Relaxed structures: TlSeO3F

In TlSeO3F, a fraction x of the Se atoms was replaced by Te. Every composition used one cell of 12 atoms with 2 of these sites, and the atoms and the lattice relaxed.

TlSeO3F (P21/m), relaxed in r2SCAN+D3(BJ):
{"group": "P2_1/m", "cell": {"a": 4.436, "b": 7.034, "c": 6.253, "beta": 101.06}, "sites": [["F", "2e", 0.4514, 0.25, 0.8515], ["O", "2e", 0.1253, 0.75, 0.4935], ["O", "4f", 0.0882, 0.077, 0.1878], ["Se", "2e", 0.184, 0.25, 0.3837], ["Tl", "2e", 0.0485, 0.75, 0.1306]]}

Tl2TeSeO6F2 (Pm), unstable to distortion according to a learned potential, relaxed in PBEsol (doubtful: two programs disagree under PBEsol):
{"group": "Pm", "cell": {"a": 4.495, "b": 7.125, "c": 6.329, "beta": 101.14}, "sites": [["F", "1a", 0.4489, 0, 0.8416], ["F", "1b", 0.5609, 0.5, 0.1662], ["O", "1a", 0.8706, 0, 0.5116], ["O", "1b", 0.1358, 0.5, 0.474], ["O", "2c", 0.0858, 0.1717, 0.1924], ["O", "2c", 0.9196, 0.3209, 0.8191], ["Se", "1a", 0.1779, 0, 0.3876], ["Te", "1b", 0.7861, 0.5, 0.5982], ["Tl", "1a", 0.9539, 0, 0.8767], ["Tl", "1b", 0.0551, 0.5, 0.1211]]}

Tl2TeSeO6F2 (Pm), unstable to distortion according to a learned potential, relaxed in r2SCAN+D3(BJ):
{"group": "Pm", "cell": {"a": 4.473, "b": 7.046, "c": 6.357, "beta": 99.84}, "sites": [["F", "1a", 0.4516, 0, 0.8501], ["F", "1b", 0.5566, 0.5, 0.1515], ["O", "1a", 0.8782, 0, 0.5135], ["O", "1b", 0.1244, 0.5, 0.4719], ["O", "2c", 0.0837, 0.1726, 0.1922], ["O", "2c", 0.9241, 0.32, 0.82], ["Se", "1a", 0.179, 0, 0.3833], ["Te", "1b", 0.7847, 0.5, 0.6057], ["Tl", "1a", 0.9541, 0, 0.8776], ["Tl", "1b", 0.056, 0.5, 0.1221]]}

TlTeO3F (P21/m), unstable to distortion according to a learned potential, relaxed in PBEsol (doubtful: two programs disagree under PBEsol):
{"group": "P2_1/m", "cell": {"a": 4.536, "b": 7.121, "c": 6.419, "beta": 102.05}, "sites": [["F", "2e", 0.4408, 0.25, 0.8377], ["O", "2e", 0.1363, 0.75, 0.4737], ["O", "4f", 0.0841, 0.0709, 0.1862], ["Te", "2e", 0.2105, 0.25, 0.4062], ["Tl", "2e", 0.0516, 0.75, 0.1169]]}

TlTeO3F (P21/m), unstable to distortion according to a learned potential, relaxed in r2SCAN+D3(BJ):
{"group": "P2_1/m", "cell": {"a": 4.508, "b": 7.057, "c": 6.454, "beta": 99.73}, "sites": [["F", "2e", 0.4451, 0.25, 0.8494], ["O", "2e", 0.1238, 0.75, 0.469], ["O", "4f", 0.0769, 0.0703, 0.1845], ["Te", "2e", 0.2108, 0.25, 0.3958], ["Tl", "2e", 0.0527, 0.75, 0.1168]]}
